Relaxed surfaces of CoNiGaAs (Pmn21)

Miller indices refer to the conventional cell with roughly a = 3.2 Å, b = 5.4 Å, c = 5.9 Å. A slab's termination, or an adsorbate's site, needn't be the most stable one. Unless it was free, the lattice is the bulk crystal's, which may come from another functional.

A (101) slab (16 As, 16 Co, 16 Ga and 16 Ni atoms), relaxed in r2SCAN with the first 24 atoms held:
64
Lattice="5.3587 0 0 -0.0008 13.5698 0 0 0 24.6537" pbc="T T F"
Co 3.947 2.849 10.708
Co 1.413 6.241 10.708
Co 3.947 9.634 10.708
Co 1.413 13.026 10.708
Ni 3.942 0.013 11.019
Ni 1.419 3.402 11.024
Ni 3.941 6.797 11.019
Ni 1.418 10.187 11.024
Ga 0.254 1.441 11.832
Ga 5.106 4.835 11.828
Ga 0.254 8.226 11.832
Ga 5.106 11.62 11.828
As 3.055 3.199 12.822
As 2.306 6.591 12.823
As 3.054 9.984 12.822
As 2.305 13.376 12.823
Co 3.948 1.207 13.614
Co 1.413 4.599 13.614
Co 3.947 7.991 13.614
Co 1.413 11.384 13.614
Ni 1.419 1.76 13.93
Ni 3.942 5.155 13.925
Ni 1.419 8.545 13.93
Ni 3.941 11.94 13.925
As 2.261 2.988 7.061
As 3.112 6.373 7.058
As 2.261 9.773 7.061
As 3.112 13.158 7.058
Co 1.447 0.964 7.946
Co 1.446 7.749 7.946
Co 3.907 4.357 7.957
Co 3.907 11.142 7.957
Ni 3.897 1.602 8.16
Ni 1.463 4.992 8.162
Ni 3.897 8.387 8.16
Ni 1.463 11.777 8.162
Ga 0.292 3.002 8.843
Ga 5.066 6.39 8.839
Ga 0.292 9.787 8.843
Ga 5.066 13.175 8.839
As 2.326 1.435 9.959
As 3.03 4.83 9.963
As 2.326 8.22 9.959
As 3.029 11.614 9.963
Ga 5.099 3.179 14.623
Ga 0.261 6.576 14.624
Ga 5.099 9.963 14.623
Ga 0.261 13.361 14.624
As 3.014 1.61 15.804
As 2.386 5.005 15.822
As 3.013 8.395 15.804
As 2.386 11.79 15.822
Co 1.335 3.021 16.417
Co 1.335 9.806 16.417
Co 4.053 6.415 16.453
Co 4.052 13.2 16.453
Ni 1.4 0.209 16.658
Ni 3.982 3.593 16.67
Ni 1.399 6.994 16.658
Ni 3.981 10.378 16.67
Ga 5.094 1.619 17.382
Ga 0.314 4.986 17.363
Ga 5.093 8.404 17.382
Ga 0.314 11.771 17.363

A (011) slab (12 As, 12 Co, 12 Ga and 12 Ni atoms), relaxed in r2SCAN with the first 20 atoms held:
48
Lattice="6.6759 0 0 0.0006 7.9755 0 0 0 25.0355" pbc="T T F"
Ga 1.672 7.027 10.088
Ga 5.01 7.027 10.088
As 0.002 1.123 10.979
As 3.34 1.123 10.979
Ni 1.667 2.746 11.715
Ni 5.005 2.746 11.715
Ga 3.337 4.499 11.697
Ga 6.675 4.499 11.697
Ni 0.004 6.839 11.83
Ni 3.342 6.839 11.83
Co 0.001 1.034 13.275
Co 3.339 1.034 13.275
Co 1.671 5.12 13.383
Co 5.009 5.12 13.383
As 1.67 7.414 13.518
As 5.008 7.414 13.518
Ga 1.672 2.652 14.057
Ga 5.01 2.652 14.057
As 0.002 4.723 14.948
As 3.34 4.723 14.948
As 0.003 5.378 7.05
As 3.341 5.378 7.05
Ga 0.002 0.719 7.835
Ga 3.34 0.719 7.835
Ni 1.671 6.901 7.757
Ni 5.009 6.901 7.757
Ni 0.002 3.171 8.059
Ni 3.34 3.171 8.059
Co 1.671 1.527 9.394
Co 5.009 1.527 9.394
Co 0.002 5.424 9.356
Co 3.34 5.424 9.356
As 1.671 3.821 9.543
As 5.009 3.821 9.543
Ga 0.008 0.141 15.648
Ga 3.346 0.141 15.648
Ni 1.671 6.348 15.653
Ni 5.009 6.348 15.653
Ni 3.337 2.514 15.857
Ni 6.675 2.514 15.857
Co 1.687 0.827 17.238
Co 5.025 0.827 17.238
Co 3.328 4.736 17.251
Co 6.666 4.736 17.251
As 1.68 3.095 17.605
As 5.018 3.095 17.605
Ga 1.658 6.489 18.005
Ga 4.996 6.489 18.005

A (120) slab (12 As, 12 Co, 12 Ga and 12 Ni atoms, net moment 2.4 μB), relaxed in r2SCAN:
48
Lattice="5.907 0 0 0 8.56 0 0 0 25.6263" pbc="T T F"
Ga 2.02 4.311 7.051
As 2.463 8.343 7.056
Ni 1.614 1.976 7.326
Ga 4.399 5.388 7.507
As 5.225 1.366 7.711
Ni 4.521 7.759 8.086
Co 3.863 3.162 8.267
Co 2.333 6.416 8.334
Co 0.956 0.153 8.963
Ga 0.167 6.437 9.312
Ni 1.622 4.373 9.414
As 2.299 2.025 9.498
As 5.308 3.758 9.91
Ga 3.209 8.026 10.036
Ni 4.591 1.403 10.074
Co 3.837 5.594 10.149
Co 0.976 2.722 11.257
Ni 1.593 6.845 11.26
Ga 0.341 0.356 11.378
As 2.349 4.56 11.64
As 5.232 6.354 11.979
Ga 3.278 1.988 12.057
Ni 4.576 4.033 12.222
Co 3.897 8.22 12.347
Co 0.943 5.345 13.28
Ni 1.623 0.972 13.405
Ga 0.325 3.017 13.569
As 2.278 7.211 13.647
As 5.303 0.446 13.987
Ga 3.295 4.649 14.248
Co 3.929 2.283 14.369
Ni 4.547 6.72 14.366
Co 0.884 7.972 15.477
Ni 1.637 3.603 15.552
Ga 0.256 5.54 15.591
As 2.354 1.248 15.716
As 5.252 2.981 16.128
Ni 4.575 0.633 16.212
Ga 3.121 7.128 16.314
Co 3.909 4.852 16.663
Co 5.286 7.149 17.292
Co 0.91 1.843 17.359
Ni 1.567 5.806 17.54
As 2.272 3.639 17.915
Ga 1.445 8.177 18.119
Ni 4.568 3.029 18.3
Ga 4.973 0.694 18.576
As 5.417 5.223 18.571

A (001) slab (8 As, 8 Co, 8 Ga and 8 Ni atoms), relaxed in r2SCAN with the first 12 atoms held:
32
Lattice="5.3587 0 0 -0.0008 6.6759 0 0 0 24.8989" pbc="T T F"
Co 3.946 0 10.636
Co 3.946 3.338 10.636
Ni 1.417 3.335 11.274
Ni 1.417 6.673 11.274
As 3.054 1.67 11.982
As 3.053 5.008 11.982
Ga 5.105 0.002 12.917
Ga 5.105 3.34 12.917
Co 1.412 1.669 13.59
Co 1.412 5.007 13.59
Ni 3.941 1.672 14.227
Ni 3.94 5.01 14.227
Ga 5.027 3.337 7.304
Ga 5.027 6.675 7.304
Co 1.278 1.667 7.833
Co 1.278 5.005 7.833
Ni 3.872 1.667 8.426
Ni 3.872 5.005 8.426
As 2.327 3.336 8.979
As 2.327 6.674 8.979
Ga 0.227 1.667 10.048
Ga 0.227 5.005 10.048
As 2.319 0 14.918
As 2.318 3.338 14.918
Ga 0.204 1.667 15.942
Ga 0.204 5.005 15.942
Co 3.891 3.337 16.57
Co 3.89 6.675 16.57
Ni 1.439 3.335 17.091
Ni 1.439 6.673 17.091
As 2.97 1.664 17.888
As 2.969 5.002 17.888

A (111) slab (20 As, 20 Co, 20 Ga and 20 Ni atoms), relaxed in r2SCAN with the first 24 atoms held:
80
Lattice="7.9755 0 0 -0.7751 10.3714 0 0 0 26.5227" pbc="T T F"
Ga 4.548 4.101 11.076
Ga 0.173 9.286 11.076
Co 2.565 0.586 11.849
Co 6.165 5.772 11.849
Ni 0.853 2.852 12.119
Ni 4.453 8.038 12.119
As 2.477 4.492 12.926
As 6.077 9.678 12.926
Co 6.455 1.578 13.195
Co 2.08 6.764 13.195
As 4.161 1.474 13.282
As -0.214 6.659 13.282
Ga 7.076 3.941 13.386
Ga 2.701 9.126 13.386
Ni 4.736 3.842 13.476
Ni 0.361 9.028 13.476
Ga 0.947 1.063 13.631
Ga 4.548 6.249 13.631
Co 2.565 2.734 14.403
Co 6.165 7.92 14.403
Ni 0.853 5.001 14.674
Ni 4.453 10.186 14.674
As 6.852 1.455 15.481
As 2.477 6.64 15.481
Ni 4.409 3.97 7.568
Ni 0.034 9.155 7.568
As 2.561 0.309 7.698
As 6.161 5.494 7.698
As 7.784 2.355 8.083
As 3.409 7.541 8.083
Co 2.188 2.657 8.167
Ga 2.522 5.12 8.203
Co 5.788 7.842 8.167
Ga 6.122 10.305 8.203
Ga 4.704 1.855 8.456
Ni 0.279 4.678 8.472
Ga 0.328 7.04 8.456
Ni 3.879 9.864 8.472
Co 6.135 3.654 9.296
Co 1.76 8.84 9.296
Ni 0.924 0.704 9.498
Ni 4.525 5.89 9.498
As 2.487 2.349 10.406
As 6.087 7.535 10.406
Co 2.079 4.621 10.636
Co 5.679 9.807 10.636
Ga 7.1 1.796 10.763
As -0.22 4.503 10.753
Ga 2.725 6.981 10.763
As 3.38 9.689 10.753
Ni 4.742 1.688 10.923
Ni 0.367 6.874 10.923
As 4.177 3.651 15.817
Co 6.46 3.743 15.784
As -0.198 8.837 15.817
Co 2.085 8.928 15.784
Ga 3.449 0.917 15.857
Ga 7.049 6.103 15.857
Ni 1.103 0.817 16.085
Ga 0.917 3.217 16.128
Ni 4.703 6.003 16.085
Ga 4.518 8.402 16.128
Co 2.593 4.874 17.059
Co 6.193 10.06 17.059
Ni 5.205 1.899 17.209
Ni 0.83 7.084 17.209
As 6.815 3.568 18.103
As 2.44 8.754 18.103
Co 2.872 0.658 18.171
Co 6.472 5.844 18.171
Ga 3.389 2.968 18.329
Ga 6.989 8.154 18.329
Ni 1.084 2.701 18.382
Ni 4.684 7.887 18.382
As 0.692 0.422 18.632
Ga 0.759 5.119 18.639
As 4.292 5.607 18.632
Ga 4.36 10.305 18.639
Co 6.779 1.559 19.131
Co 2.404 6.745 19.131
